Relaxed point defects in CdSnCu2S4 (I-42m)

Each is one defect in a periodic cell, named by the atoms that it adds and removes. Nearby atoms may have rearranged, and its site needn't be the most stable one. Unless it was free, the lattice is the bulk crystal's, which may come from another functional.

One S vacancy (Cd6Cu12S23Sn6, charge -2), loosely relaxed in r2SCAN+rVV10:
47
Lattice="2.7797 -8.339 -5.4125 2.7797 8.339 -5.4125 8.339 -2.7797 5.4125" pbc="T T T"
Cu 5.54 -2.81 -8.124
Cu 8.604 -0.323 -7.902
Cu 5.187 3.056 -7.853
S 6.893 -1.331 -6.971
S 4.175 1.313 -6.969
S 4.298 -4.286 -6.887
Cd 2.843 -2.81 -5.497
Cd 8.315 -2.833 -5.432
Sn 5.573 0.019 -5.404
Cd 8.314 2.748 -5.433
Cd 2.787 2.813 -5.412
Cd 3.096 -8.014 -5.142
Sn 5.213 -5.905 -5.131
S 6.843 -4.269 -4.049
S 12.604 -4.116 -3.933
S 9.716 -1.377 -3.904
S 4.208 -1.341 -3.919
S 4.223 4.2 -3.872
S 6.889 1.372 -3.846
Cu 8.307 -5.541 -2.848
Cu 5.604 -2.816 -2.809
Cu 11.089 -2.833 -2.799
Cu 2.784 0.001 -2.698
Cu 8.338 -0.012 -2.692
Cu 5.514 2.789 -2.592
S 6.897 -6.906 -1.664
S 4.187 -4.205 -1.642
S 9.672 -4.171 -1.569
S 7.038 4.146 -1.558
S 9.833 -9.765 -1.516
S 6.972 -1.465 -1.533
S 1.363 -1.317 -1.485
S 9.694 1.44 -1.538
S 4.039 1.468 -1.456
Sn 8.318 -8.355 -0.104
Sn 2.764 -2.803 -0.093
Sn 8.361 -2.799 -0.052
Cd 5.565 0.064 -0.061
Sn 8.396 2.835 0.03
S 6.99 -4.135 1.437
S 4.208 -1.486 1.44
S 9.642 -6.874 1.467
S 9.696 -1.447 1.458
S 7.019 1.413 1.509
Cu 5.652 -2.765 2.724
Cu 8.392 0.004 2.721
Cu 8.333 -5.475 2.756

One Cu vacancy (Cd6Cu11S24Sn6, charge -1), loosely relaxed in r2SCAN+rVV10:
47
Lattice="2.7797 -8.339 -5.4125 2.7797 8.339 -5.4125 8.339 -2.7797 5.4125" pbc="T T T"
Cu 5.555 -2.785 -8.115
S 4.264 1.348 -6.978
S 4.223 -4.227 -6.914
S 6.905 -1.351 -6.929
Cd 2.839 2.747 -5.461
Cd 2.812 -8.279 -5.359
Sn 5.548 -5.589 -5.383
Cd 2.753 -2.829 -5.359
Cd 8.342 -2.779 -5.419
Sn 5.532 0.004 -5.442
S 4.203 -6.841 -3.857
S 6.914 -4.214 -3.903
S 12.465 -4.209 -3.897
S 4.218 -1.345 -3.902
S 9.772 -1.345 -3.905
S 6.908 1.337 -3.92
S 4.218 4.234 -3.922
Cu 5.53 -8.326 -2.745
Cu 8.332 -5.566 -2.687
Cu 5.547 -2.793 -2.68
Cu 11.129 -2.766 -2.672
Cu 2.776 -0.007 -2.695
Cu 8.34 0.005 -2.708
Cu 5.564 2.786 -2.734
Cu 8.333 5.562 -2.701
S 4.073 -4.125 -1.563
S 9.664 -9.677 -1.494
S 6.979 -7.006 -1.513
S 9.691 -4.134 -1.501
S 1.406 -1.422 -1.498
S 7.005 -1.444 -1.517
S 4.134 1.444 -1.521
S 9.694 1.438 -1.522
S 6.999 4.109 -1.519
Cd 5.508 -5.516 -0.054
Sn 8.354 -8.297 0.031
Sn 2.809 -2.792 -0.034
Sn 8.344 -2.785 0.007
Cd 5.557 -0.009 0.002
Sn 8.356 2.774 -0.001
S 6.973 -4.119 1.5
S 4.114 -1.438 1.515
S 9.695 -1.423 1.509
S 6.993 1.437 1.514
S 9.69 -7.038 1.558
Cu 8.355 -5.562 2.66
Cu 8.337 -0.007 2.723

One Cd vacancy (Cd5Cu12S24Sn6, charge -2), relaxed in r2SCAN+rVV10:
47
Lattice="2.7797 -8.339 -5.4125 2.7797 8.339 -5.4125 8.339 -2.7797 5.4125" pbc="T T T"
Cu 5.5 -2.736 -8.173
S 4.244 -4.218 -6.924
S 6.913 -1.347 -6.949
S 4.212 1.346 -6.944
Sn 5.477 -5.64 -5.351
Cd 2.782 -2.805 -5.411
Cd 8.354 -2.786 -5.424
Sn 5.56 -0.011 -5.438
Cd 2.789 2.799 -5.411
S 4.09 -7.027 -4.031
S 12.587 -4.101 -4.019
S 6.902 -4.227 -3.921
S 4.205 -1.331 -3.89
S 9.778 -1.324 -3.919
S 6.898 1.337 -3.905
S 4.229 4.233 -3.905
Cu 5.524 -8.286 -2.791
Cu 2.825 -5.602 -2.796
Cu 11.176 -2.821 -2.798
Cu 8.341 -5.573 -2.696
Cu 5.553 -2.797 -2.701
Cu 8.339 0.002 -2.698
Cu 5.559 2.781 -2.694
Cu 2.723 -0.052 -2.635
S 6.99 -7.025 -1.512
S 4.097 -4.144 -1.521
S 9.708 -4.11 -1.532
S 6.993 -1.443 -1.501
S 4.111 1.441 -1.505
S 9.669 1.449 -1.501
S 7.018 4.102 -1.507
S 9.8 -9.81 -1.398
S 1.321 -1.332 -1.405
Sn 8.425 -8.417 -0.067
Sn 2.712 -2.706 -0.065
Cd 5.571 -5.556 -0.012
Sn 8.356 -2.785 0.013
Cd 5.551 0.016 0.023
Sn 8.416 2.851 0.069
S 9.657 -6.993 1.509
S 6.994 -4.12 1.524
S 4.127 -1.456 1.515
S 9.687 -1.424 1.523
S 7.02 1.431 1.521
Cu 8.389 -5.529 2.771
Cu 5.596 -2.733 2.774
Cu 8.294 -0.04 2.799

One Cd vacancy (Cd5Cu12S24Sn6, charge -1, atomic moments summing to 0.9 μB), relaxed in r2SCAN+rVV10:
47
Lattice="2.7797 -8.339 -5.4125 2.7797 8.339 -5.4125 8.339 -2.7797 5.4125" pbc="T T T"
Cu 5.493 -2.734 -8.177
S 4.241 -4.219 -6.924
S 6.906 -1.346 -6.941
S 4.219 1.34 -6.942
Sn 5.484 -5.635 -5.356
Cd 2.785 -2.798 -5.412
Cd 8.351 -2.791 -5.422
Sn 5.557 -0.009 -5.425
Cd 2.79 2.798 -5.42
S 4.082 -7.029 -4.038
S 12.599 -4.089 -4.03
S 6.903 -4.232 -3.911
S 4.205 -1.331 -3.882
S 9.778 -1.334 -3.911
S 6.899 1.338 -3.897
S 4.222 4.233 -3.9
Cu 5.512 -8.284 -2.793
Cu 2.828 -5.602 -2.797
Cu 11.18 -2.83 -2.793
Cu 8.339 -5.579 -2.697
Cu 5.553 -2.801 -2.704
Cu 8.339 -0.003 -2.697
Cu 5.555 2.78 -2.695
Cu 2.719 -0.051 -2.641
S 6.992 -7.031 -1.512
S 4.095 -4.138 -1.517
S 9.704 -4.111 -1.53
S 6.994 -1.447 -1.498
S 4.11 1.441 -1.501
S 9.674 1.453 -1.51
S 7.019 4.102 -1.508
S 9.795 -9.802 -1.404
S 1.328 -1.332 -1.406
Sn 8.415 -8.42 -0.055
Sn 2.711 -2.711 -0.055
Cd 5.565 -5.562 -0.014
Sn 8.358 -2.784 0.011
Cd 5.557 0.017 0.021
Sn 8.421 2.85 0.065
S 9.664 -6.994 1.513
S 6.992 -4.12 1.516
S 4.123 -1.45 1.523
S 9.691 -1.42 1.518
S 7.027 1.438 1.521
Cu 8.398 -5.519 2.761
Cu 5.597 -2.727 2.769
Cu 8.29 -0.044 2.79

One Sn vacancy (Cd6Cu12S24Sn5, charge -4), loosely relaxed in r2SCAN+rVV10:
47
Lattice="2.7797 -8.339 -5.4125 2.7797 8.339 -5.4125 8.339 -2.7797 5.4125" pbc="T T T"
Cd 5.562 0.001 -10.718
Cu 5.62 -2.719 -8.058
Cu 8.313 -0.072 -8.065
Cu 5.486 2.771 -8.035
S 4.202 -4.186 -6.939
S 6.783 -1.204 -6.907
S 4.357 1.221 -6.891
Cd 8.169 -2.584 -5.531
Cd 2.974 2.593 -5.509
Sn 5.562 -5.532 -5.423
Sn 11.092 0.032 -5.386
Sn 5.569 5.507 -5.413
Cd 2.954 -2.59 -5.315
Cd 8.151 2.587 -5.306
S 4.236 -6.856 -3.869
S 6.922 -4.186 -3.911
S 12.425 -4.23 -3.862
S 9.758 -1.351 -3.92
S 4.337 -1.202 -3.942
S 6.765 1.195 -3.941
S 4.192 4.207 -3.906
Cu 5.498 -2.717 -2.782
Cu 2.82 -0.08 -2.751
Cu 8.289 0.058 -2.77
Cu 5.633 2.745 -2.795
Cu 8.34 -5.551 -2.71
Cu 11.116 2.755 -2.703
Cu 8.337 5.535 -2.694
Cu 11.172 -2.691 -2.644
S 4.096 1.468 -1.56
S 9.684 -9.69 -1.479
S 6.992 -6.989 -1.535
S 4.164 -4.137 -1.51
S 9.703 -4.122 -1.528
S 7.037 -1.475 -1.547
S 1.406 -1.435 -1.461
S 9.721 1.373 -1.474
S 6.95 4.148 -1.478
Cd 5.565 -0.001 -0.115
Sn 8.355 -2.801 0.007
Sn 8.368 2.797 -0.046
S 9.721 -6.948 1.453
S 6.968 -4.167 1.484
S 4.163 -1.426 1.463
S 9.688 -1.437 1.527
S 6.985 1.43 1.461
Cu 8.338 0.001 2.708

One Sn vacancy (Cd6Cu12S24Sn5, charge -3, atomic moments summing to 0.9 μB), loosely relaxed in r2SCAN+rVV10:
47
Lattice="2.7797 -8.339 -5.4125 2.7797 8.339 -5.4125 8.339 -2.7797 5.4125" pbc="T T T"
Cd 5.563 0.007 -10.734
Cu 5.639 -2.73 -8.086
Cu 8.302 -0.069 -8.073
Cu 5.478 2.775 -8.055
S 4.206 -4.187 -6.942
S 6.773 -1.21 -6.932
S 4.355 1.224 -6.925
Cd 8.164 -2.579 -5.504
Cd 2.963 2.582 -5.487
Sn 5.574 -5.525 -5.435
Sn 11.103 0.031 -5.392
Sn 5.563 5.519 -5.412
Cd 2.957 -2.596 -5.316
Cd 8.163 2.606 -5.307
S 4.348 -1.195 -3.959
S 4.243 -6.845 -3.888
S 6.912 -4.181 -3.909
S 12.421 -4.241 -3.889
S 9.758 -1.34 -3.903
S 6.78 1.195 -3.949
S 4.214 4.188 -3.892
Cu 5.483 -2.714 -2.779
Cu 8.29 0.065 -2.756
Cu 5.667 2.736 -2.779
Cu 8.331 -5.547 -2.714
Cu 11.167 -2.692 -2.651
Cu 2.827 -0.093 -2.75
Cu 11.112 2.754 -2.701
Cu 8.337 5.53 -2.696
S 4.101 1.46 -1.56
S 9.68 -9.688 -1.483
S 6.992 -6.987 -1.525
S 4.153 -4.13 -1.507
S 9.7 -4.128 -1.521
S 7.027 -1.474 -1.535
S 1.41 -1.436 -1.468
S 9.725 1.374 -1.467
S 6.949 4.158 -1.463
Cd 5.558 -0.002 -0.098
Sn 8.353 -2.798 0.008
Sn 8.347 2.776 -0.04
S 9.722 -6.946 1.463
S 6.972 -4.163 1.489
S 4.15 -1.427 1.482
S 9.691 -1.445 1.531
S 6.976 1.426 1.474
Cu 8.339 0 2.707

One interstitial S atom (Cd6Cu12S25Sn6, charge -2), relaxed in r2SCAN+rVV10:
49
Lattice="2.7797 -8.339 -5.4125 2.7797 8.339 -5.4125 8.339 -2.7797 5.4125" pbc="T T T"
Cu 5.463 -2.394 -8.522
Cu 5.644 2.719 -8.074
Cu 8.428 -0.238 -7.862
S 6.799 -1.511 -6.891
S 4.194 1.42 -6.842
S 4.357 -5.19 -6.413
Cd 3.214 -7.617 -5.723
Cd 3.117 -3.187 -5.653
Cd 8.392 -2.841 -5.407
Sn 5.532 -0.03 -5.441
Cd 8.256 2.797 -5.369
Sn 5.449 5.578 -5.393
Sn 11.182 -0.004 -5.34
Sn 6.178 -5.945 -5.041
S 12.697 -3.585 -4.37
S 4.157 -1.452 -4.045
S 9.788 -1.339 -3.888
S 6.858 1.306 -3.896
S 4.174 4.237 -3.852
S 6.957 -4.057 -3.714
S 4.495 -6.994 -3.559
S 11.921 -6.504 -3.255
Cu 10.129 -7.771 -2.896
Cu 2.768 -0.079 -2.89
Cu 11.261 -2.768 -2.78
Cu 5.473 -2.699 -2.693
Cu 8.375 0.059 -2.736
Cu 5.529 2.783 -2.653
Cu 8.318 -5.508 -2.461
S 9.554 -9.529 -1.718
S 4.19 1.195 -1.691
S 7.194 -1.58 -1.609
S 7.026 4.129 -1.572
S 9.974 -4.262 -1.543
S 4.098 -4.057 -1.466
S 1.427 -1.386 -1.53
S 9.65 1.509 -1.527
S 6.975 -7.019 -1.351
Cd 5.564 -0.371 -0.23
Sn 8.509 -2.975 -0.091
Cd 10.937 0.066 0.107
Sn 8.416 2.938 0.122
S 6.149 1.727 1.02
S 9.793 -7.003 1.532
S 7.05 -4.166 1.46
S 9.59 -1.551 1.473
S 4.107 -1.5 1.5
Cu 5.591 -2.841 2.643
Cu 8.395 -5.583 2.711

One interstitial S atom (Cd6Cu12S25Sn6, charge -1, atomic moments summing to 0.8 μB), loosely relaxed in r2SCAN+rVV10:
49
Lattice="2.7797 -8.339 -5.4125 2.7797 8.339 -5.4125 8.339 -2.7797 5.4125" pbc="T T T"
Cu 5.703 -2.341 -8.489
Cu 5.578 2.681 -8.113
Cu 8.506 -0.174 -8.003
S 6.921 -1.397 -6.877
S 4.16 1.43 -6.831
S 3.556 -5.028 -6.143
Cd 2.985 -7.962 -5.603
Cd 8.453 -2.849 -5.456
Sn 5.535 0.008 -5.451
Cd 2.768 -2.796 -5.39
Cd 8.287 2.73 -5.439
Sn 5.649 -5.686 -5.263
Cd 2.713 2.929 -5.282
S 12.546 -3.688 -4.12
S 6.945 -4.173 -3.907
S 4.193 -1.331 -3.934
S 9.738 -1.309 -3.932
S 6.866 1.318 -3.91
S 4.454 4.336 -3.941
S 4.392 -7.049 -3.661
Cu 5.544 -2.769 -2.791
Cu 2.722 0.016 -2.781
Cu 8.26 5.421 -2.756
Cu 8.299 -5.55 -2.671
Cu 11.114 -2.668 -2.688
Cu 8.322 0.014 -2.731
Cu 5.633 2.816 -2.705
Cu 11.096 2.792 -2.679
S 9.524 -9.722 -1.702
S 9.763 -4.166 -1.584
S 4.167 -4.14 -1.6
S 7.027 -1.503 -1.608
S 9.639 1.445 -1.572
S 4.055 1.5 -1.648
S 7.032 -7.024 -1.451
S 1.437 -1.416 -1.542
S 7.089 4.005 -1.436
Cd 5.515 -0.031 -0.245
Sn 8.309 -2.897 -0.087
Sn 2.891 -2.726 -0.108
Sn 8.411 -8.371 0.021
Sn 8.534 2.738 0.207
S 9.567 -1.552 1.422
S 4.228 -1.43 1.424
S 6.696 1.438 1.354
S 6.965 -4.194 1.461
S 9.647 -7.011 1.625
S 9.783 1.616 2.018
Cu 8.18 0.101 2.592

One interstitial Cd atom (Cd7Cu12S24Sn6, charge +2), loosely relaxed in r2SCAN+rVV10:
49
Lattice="2.7797 -8.339 -5.4125 2.7797 8.339 -5.4125 8.339 -2.7797 5.4125" pbc="T T T"
Cu 5.549 -2.739 -8.087
Cu 8.337 0 -8.116
Cu 5.571 2.757 -8.103
S 4.228 -4.223 -6.978
S 6.902 -1.322 -6.935
S 4.242 1.312 -6.938
Cd 2.826 -8.262 -5.425
Sn 5.549 -5.544 -5.427
Cd 2.819 -2.847 -5.415
Cd 8.319 -2.706 -5.395
Sn 5.566 -0.024 -5.4
Cd 8.288 2.709 -5.404
Cd 3.02 2.785 -5.386
S 4.246 -6.879 -3.886
S 6.912 -4.203 -3.938
S 12.535 -4.122 -3.855
S 4.203 -1.366 -3.916
S 9.789 -1.332 -3.874
S 6.875 1.321 -3.85
S 4.23 4.292 -3.856
Cu 5.473 -2.868 -2.796
Cu 11.123 -2.773 -2.698
Cu 8.341 -0.003 -2.729
Cu 5.582 2.828 -2.744
Cu 8.218 -5.52 -2.629
Cu 2.859 -0.062 -2.637
S 9.75 -4.214 -1.58
S 4.101 1.51 -1.596
S 6.938 4.209 -1.558
S 9.673 -9.679 -1.537
S 6.978 -7.018 -1.507
S 4.118 -4.153 -1.5
S 6.949 -1.596 -1.49
S 1.442 -1.42 -1.503
S 9.734 1.555 -1.479
Sn 8.347 -8.335 0.003
Sn 8.336 -3.1 -0.006
Sn 2.796 -2.773 -0.01
Cd 5.315 0.023 -0.039
Cd 8.325 -0.012 -0.013
Sn 8.356 3.078 -0.006
S 9.718 -7.025 1.519
S 9.707 -1.572 1.467
S 4.114 -1.439 1.538
S 6.953 1.563 1.456
S 6.928 -4.211 1.57
Cu 8.465 -5.517 2.616
Cu 5.561 -2.774 2.702
Cu 8.33 -0.001 2.733

One interstitial Cd atom (Cd7Cu12S24Sn6, charge +1, atomic moments summing to 0.8 μB), loosely relaxed in r2SCAN+rVV10:
49
Lattice="2.7797 -8.339 -5.4125 2.7797 8.339 -5.4125 8.339 -2.7797 5.4125" pbc="T T T"
Cu 5.551 -2.713 -8.1
Cu 5.575 2.754 -8.106
S 4.241 -4.19 -6.962
S 6.909 -1.315 -6.918
S 4.236 1.329 -6.944
Sn 5.543 -5.527 -5.422
Sn 5.557 -0.011 -5.406
Cd 8.317 2.745 -5.389
Cd 8.306 -2.701 -5.349
Cd 3.016 2.757 -5.323
S 4.238 -6.885 -3.9
S 6.904 -4.217 -3.908
S 12.552 -4.111 -3.906
S 4.166 -1.349 -3.944
S 9.788 -1.299 -3.871
S 6.86 1.352 -3.885
S 4.241 4.322 -3.858
Cu 5.421 -2.87 -2.832
Cu 5.554 -8.332 -2.704
Cu 11.14 -2.753 -2.731
Cu 8.303 0.009 -2.739
Cu 5.585 2.85 -2.749
Cu 8.329 5.566 -2.686
Cu 8.252 -5.563 -2.65
Cu 2.9 -0.053 -2.587
S 9.81 -4.257 -1.694
S 6.835 -1.484 -1.628
S 4.128 1.543 -1.562
S 9.67 -9.657 -1.545
S 6.972 -7.01 -1.506
S 4.114 -4.158 -1.5
S 1.46 -1.439 -1.515
S 6.92 4.209 -1.506
S 9.719 1.503 -1.446
Cd 5.339 -0.016 -0.077
Cd 0.058 0.079 -0.06
Sn 8.346 -8.32 -0.001
Cd 11.112 -5.594 -0.034
Sn 8.317 -3.138 -0.017
Sn 2.816 -2.765 -0.005
Cd 8.332 -0.165 -0.015
Sn 8.356 3.023 -0.001
S 6.973 1.514 1.432
S 9.725 -7.025 1.517
S 9.805 -1.488 1.584
S 4.123 -1.429 1.55
S 6.872 -4.284 1.688
Cu 8.446 -5.57 2.657
Cu 8.363 0.003 2.737

One interstitial Sn atom (Cd6Cu12S24Sn7, charge +2), loosely relaxed in r2SCAN+rVV10:
49
Lattice="2.7797 -8.339 -5.4125 2.7797 8.339 -5.4125 8.339 -2.7797 5.4125" pbc="T T T"
Cu 5.679 -2.644 -8.002
S 4.367 1.184 -7.104
S 7.019 -1.3 -6.885
S 4.159 -4.165 -6.661
Sn 5.597 -0.036 -5.383
Sn 11.09 0.004 -5.378
Sn 5.652 -5.606 -5.325
Cd 8.345 -2.775 -5.337
S 4.286 4.17 -3.999
S 4.242 -6.904 -3.891
S 9.699 -6.799 -3.894
S 12.406 -4.186 -3.933
S 9.769 -1.342 -3.861
S 6.915 1.342 -3.913
S 6.917 -4.192 -3.841
S 4.244 -1.322 -3.847
Cu 5.554 2.735 -2.764
Cu 5.604 -8.306 -2.729
Cu 2.833 -5.535 -2.737
Cu 5.563 -2.774 -2.676
Cu 11.068 -2.815 -2.718
Cu 8.339 0.005 -2.713
Cu 8.299 -5.535 -2.626
Cu 2.815 -0.018 -2.638
S 9.637 1.51 -1.653
S 6.868 4.218 -1.651
S 7.003 -7.006 -1.503
S 4.135 -4.125 -1.535
S 9.665 -4.102 -1.491
S 1.426 -1.437 -1.535
S 6.986 -1.407 -1.538
S 4.13 1.467 -1.533
S 9.56 -9.824 -1.431
Cd 11.302 -0.116 -0.446
Sn 8.213 2.917 -0.186
Sn 2.834 -2.733 -0.056
Cd 5.548 -5.566 -0.018
Sn 8.261 -2.784 -0.021
Cd 0.064 -0.003 0.022
Cd 5.581 0.023 -0.029
Cd 10.979 -5.414 0.181
S 6.971 -4.129 1.502
S 9.733 -1.547 1.496
S 4.124 -1.375 1.471
S 9.673 -7.029 1.558
Sn 9.824 1.186 1.559
Cu 5.505 -2.774 2.588
Cu 8.354 -5.543 2.655
Cu 8.12 -0.124 2.914

One interstitial Sn atom (Cd6Cu12S24Sn7, charge +1, atomic moments summing to 0.8 μB), loosely relaxed in r2SCAN+rVV10:
49
Lattice="2.7797 -8.339 -5.4125 2.7797 8.339 -5.4125 8.339 -2.7797 5.4125" pbc="T T T"
Cu 8.35 -0.01 -8.108
Cu 5.655 -2.747 -8.043
S 4.328 1.182 -7.097
S 6.939 -1.324 -6.899
S 4.239 -4.21 -6.672
Cd 8.311 -2.753 -5.351
Sn 5.571 -0.016 -5.394
Sn 11.103 -0.034 -5.357
Cd 8.332 2.78 -5.365
Sn 5.695 -5.64 -5.32
Cd 2.722 -2.703 -5.259
Cd 2.856 8.255 -5.337
S 4.204 4.212 -4.08
S 4.252 -6.911 -3.88
S 12.406 -4.234 -3.934
S 6.884 1.34 -3.89
S 6.958 -4.226 -3.83
S 9.767 -1.376 -3.845
S 4.276 -1.349 -3.847
S 9.67 -6.972 -3.651
Cu 5.526 2.813 -2.813
Cu 2.836 -5.557 -2.714
Cu 11.064 -2.881 -2.727
Cu 5.605 -2.798 -2.672
Cu 2.861 -0.013 -2.656
Cu 8.345 0.002 -2.7
Cu 8.272 -5.575 -2.547
S 6.731 4.478 -1.879
S 9.626 1.541 -1.676
S 9.682 -4.152 -1.463
S 4.162 -4.14 -1.522
S 1.464 -1.425 -1.548
S 7.031 -1.443 -1.521
S 4.194 1.467 -1.543
S 9.607 -9.859 -1.39
S 6.95 -7.045 -1.439
Cd 11.289 -0.051 -0.462
Sn 7.932 3.028 -0.312
Sn 2.851 -2.73 -0.055
Sn 8.347 -2.774 0.011
Cd 5.694 0.062 -0.031
S 4.127 -1.29 1.399
Sn 9.573 1.292 1.397
S 6.997 -4.098 1.504
S 9.804 -1.521 1.482
S 9.689 -7.029 1.56
Cu 5.562 -2.662 2.505
Cu 8.374 -5.53 2.671
Cu 8.243 -0.106 3.118

S in place of one Cu atom (Cd6Cu11S25Sn6, charge +1), loosely relaxed in r2SCAN+rVV10:
48
Lattice="2.7797 -8.339 -5.4125 2.7797 8.339 -5.4125 8.339 -2.7797 5.4125" pbc="T T T"
S 5.258 2.234 -8.678
Cu 5.543 -2.847 -8.098
Cu 8.403 -0.097 -7.971
S 4.198 1.205 -7.073
S 4.194 -4.249 -6.862
S 6.905 -1.438 -6.897
Cd 2.853 2.863 -5.478
Sn 5.573 -5.573 -5.372
Cd 2.82 -2.748 -5.355
Sn 5.705 0.008 -5.385
Cd 8.345 -2.835 -5.34
S 4.341 -7.264 -3.97
S 12.441 -4.289 -3.875
S 9.793 -1.35 -3.882
S 4.269 -1.265 -3.912
S 6.947 1.422 -3.879
S 4.247 4.237 -3.909
S 6.868 -4.238 -3.826
Cu 8.294 -5.609 -2.666
Cu 11.021 -2.903 -2.707
Cu 5.599 -2.694 -2.672
Cu 2.818 0.051 -2.738
Cu 8.387 0.055 -2.748
Cu 5.568 2.796 -2.678
Cu 11.001 2.979 -2.606
Cu 8.315 5.623 -2.637
S 9.701 -9.614 -1.511
S 9.64 -4.175 -1.477
S 4.167 -3.998 -1.494
S 1.504 -1.39 -1.546
S 7.061 -1.363 -1.536
S 4.132 1.455 -1.499
S 9.673 1.477 -1.515
S 7.002 4.134 -1.494
S 6.95 -6.991 -1.445
Cd 10.978 5.419 -0.115
Sn 8.347 -8.307 0.032
Cd 5.569 -5.434 -0.001
Sn 2.823 -2.732 0.009
Sn 8.357 -2.726 0
Cd 5.569 -0.014 -0.004
Sn 8.282 2.733 0.028
S 9.77 -1.374 1.45
S 9.465 -6.733 1.531
S 6.964 -3.987 1.538
S 4.153 -1.403 1.551
S 6.961 1.412 1.554
Cu 8.393 -0.003 2.665

Cu in place of one S atom (Cd6Cu13S23Sn6, charge +1), relaxed in r2SCAN+rVV10:
48
Lattice="2.7797 -8.339 -5.4125 2.7797 8.339 -5.4125 8.339 -2.7797 5.4125" pbc="T T T"
Cu 5.542 -2.835 -8.111
Cu 8.6 -0.247 -7.889
Cu 5.282 3.016 -7.888
S 6.86 -1.278 -7.017
S 4.222 1.291 -7.019
S 4.264 -4.289 -6.903
Cd 2.848 -2.755 -5.526
Cd 8.277 -2.82 -5.473
Cd 2.858 -8.264 -5.37
Sn 5.566 0.031 -5.377
Sn 5.347 -5.782 -5.248
S 6.836 -4.257 -3.987
S 12.518 -4.21 -3.909
S 4.207 -1.334 -3.917
S 9.736 -1.349 -3.949
S 6.893 1.385 -3.869
S 4.228 4.206 -3.905
Cu 4.108 -7.017 -3.352
Cu 8.322 -5.532 -2.838
Cu 5.598 -2.785 -2.779
Cu 11.069 -2.82 -2.782
Cu 2.785 0.004 -2.702
Cu 8.345 0.01 -2.716
Cu 5.523 2.787 -2.637
S 4.149 -4.113 -1.556
S 9.661 -4.141 -1.572
S 7.002 -1.445 -1.553
S 9.705 1.45 -1.555
S 9.734 -9.672 -1.52
S 7.02 -6.948 -1.548
S 1.442 -1.42 -1.505
S 4.057 1.459 -1.478
S 7.019 4.136 -1.538
Cd 5.606 0.063 -0.09
Sn 8.341 -8.357 -0.022
Cd 5.567 -5.547 0.02
Sn 2.784 -2.778 0.004
Sn 8.365 -2.766 -0.041
Cd 11.128 0.009 -0.036
Sn 8.368 2.793 -0.024
S 9.686 -6.926 1.428
S 7.016 -4.098 1.485
S 4.213 -1.439 1.454
S 9.712 -1.432 1.48
S 7.027 1.446 1.482
Cu 8.363 -5.525 2.68
Cu 5.606 -2.771 2.715
Cu 8.374 0.014 2.678

Cu in place of one S atom (Cd6Cu13S23Sn6, charge -1), relaxed in r2SCAN+rVV10:
48
Lattice="2.7797 -8.339 -5.4125 2.7797 8.339 -5.4125 8.339 -2.7797 5.4125" pbc="T T T"
Cu 5.496 -2.804 -8.16
Cu 8.485 -0.363 -8.007
Cu 5.171 2.9 -7.962
S 6.819 -1.353 -6.964
S 4.243 -4.242 -6.921
S 4.104 1.277 -6.91
Cd 8.494 -2.67 -5.519
Cd 2.792 -2.801 -5.428
Sn 5.539 0.011 -5.367
Sn 5.459 -5.648 -5.296
Cd 2.774 2.838 -5.341
Cd 8.344 2.78 -5.326
Cd 3.182 -7.903 -4.851
S 7.017 -4.096 -4.137
S 12.546 -4.137 -3.933
S 4.175 -1.336 -3.862
S 9.827 -1.278 -3.924
S 4.24 4.25 -3.88
S 6.889 1.349 -3.841
Cu 4.614 -6.492 -3.058
Cu 8.291 -5.533 -2.88
Cu 5.613 -2.834 -2.844
Cu 11.061 -2.849 -2.786
Cu 8.359 -0.023 -2.691
Cu 5.542 2.815 -2.65
Cu 2.728 -0.023 -2.606
S 6.649 -6.791 -1.873
S 4.304 -4.456 -1.847
S 9.647 -4.177 -1.559
S 7.084 4.115 -1.558
S 6.969 -1.469 -1.536
S 9.691 1.448 -1.506
S 4.1 1.465 -1.487
S 9.908 -9.82 -1.334
S 1.286 -1.225 -1.309
Sn 8.309 -8.258 -0.223
Sn 2.804 -2.854 -0.206
Sn 8.359 -2.781 -0.043
Cd 5.562 0.021 -0.007
Sn 8.391 2.816 0.035
S 9.592 -6.871 1.514
S 7.027 -4.108 1.491
S 4.233 -1.552 1.471
S 9.693 -1.453 1.491
S 7.034 1.417 1.529
Cu 8.371 -5.425 2.846
Cu 5.72 -2.727 2.8
Cu 8.34 -0.056 2.774

Cu in place of one S atom (Cd6Cu13S23Sn6, charge -3), loosely relaxed in r2SCAN+rVV10:
48
Lattice="2.7797 -8.339 -5.4125 2.7797 8.339 -5.4125 8.339 -2.7797 5.4125" pbc="T T T"
Cu 5.216 2.552 -8.258
Cu 5.5 -2.849 -8.207
Cu 8.44 -0.404 -7.882
S 4.281 -4.27 -6.904
S 6.761 -1.428 -6.911
S 4.02 1.286 -6.79
Cd 8.527 -2.632 -5.504
Cd 2.843 -2.891 -5.37
Sn 5.5 -0.012 -5.352
Sn 5.639 -5.737 -5.322
Cd 2.766 2.911 -5.299
Cd 3.007 -7.75 -4.625
S 7.098 -4.039 -4.102
S 4.306 4.347 -3.995
S 12.447 -4.195 -3.913
S 9.872 -1.258 -3.919
S 6.949 1.317 -3.901
S 4.177 -1.379 -3.806
Cu 4.708 -6.549 -3.103
Cu 8.315 -5.522 -2.851
Cu 5.589 -2.913 -2.774
Cu 5.616 2.893 -2.825
Cu 11.052 -2.835 -2.728
Cu 8.382 -0.029 -2.681
Cu 2.717 -0.002 -2.593
S 6.663 -6.806 -1.857
S 4.209 -4.581 -1.903
S 4.254 1.462 -1.667
S 7.072 4.134 -1.57
S 9.672 -4.224 -1.49
S 6.983 -1.493 -1.527
S 9.679 1.485 -1.502
S 9.87 -9.822 -1.354
S 1.161 -1.018 -1.241
Sn 2.839 -2.69 -0.384
Sn 8.352 -8.201 -0.219
Cd 5.529 -5.504 0.02
Sn 8.371 -2.793 -0.019
Cd 5.513 0.01 -0.031
Sn 8.328 2.808 0.033
S 7.004 -4.114 1.489
S 4.169 -1.473 1.499
S 9.674 -1.422 1.499
S 7.002 1.378 1.521
S 9.606 -6.892 1.604
Cu 5.67 -2.696 2.754
Cu 8.33 -0.034 2.8
Cu 8.419 -5.367 2.895
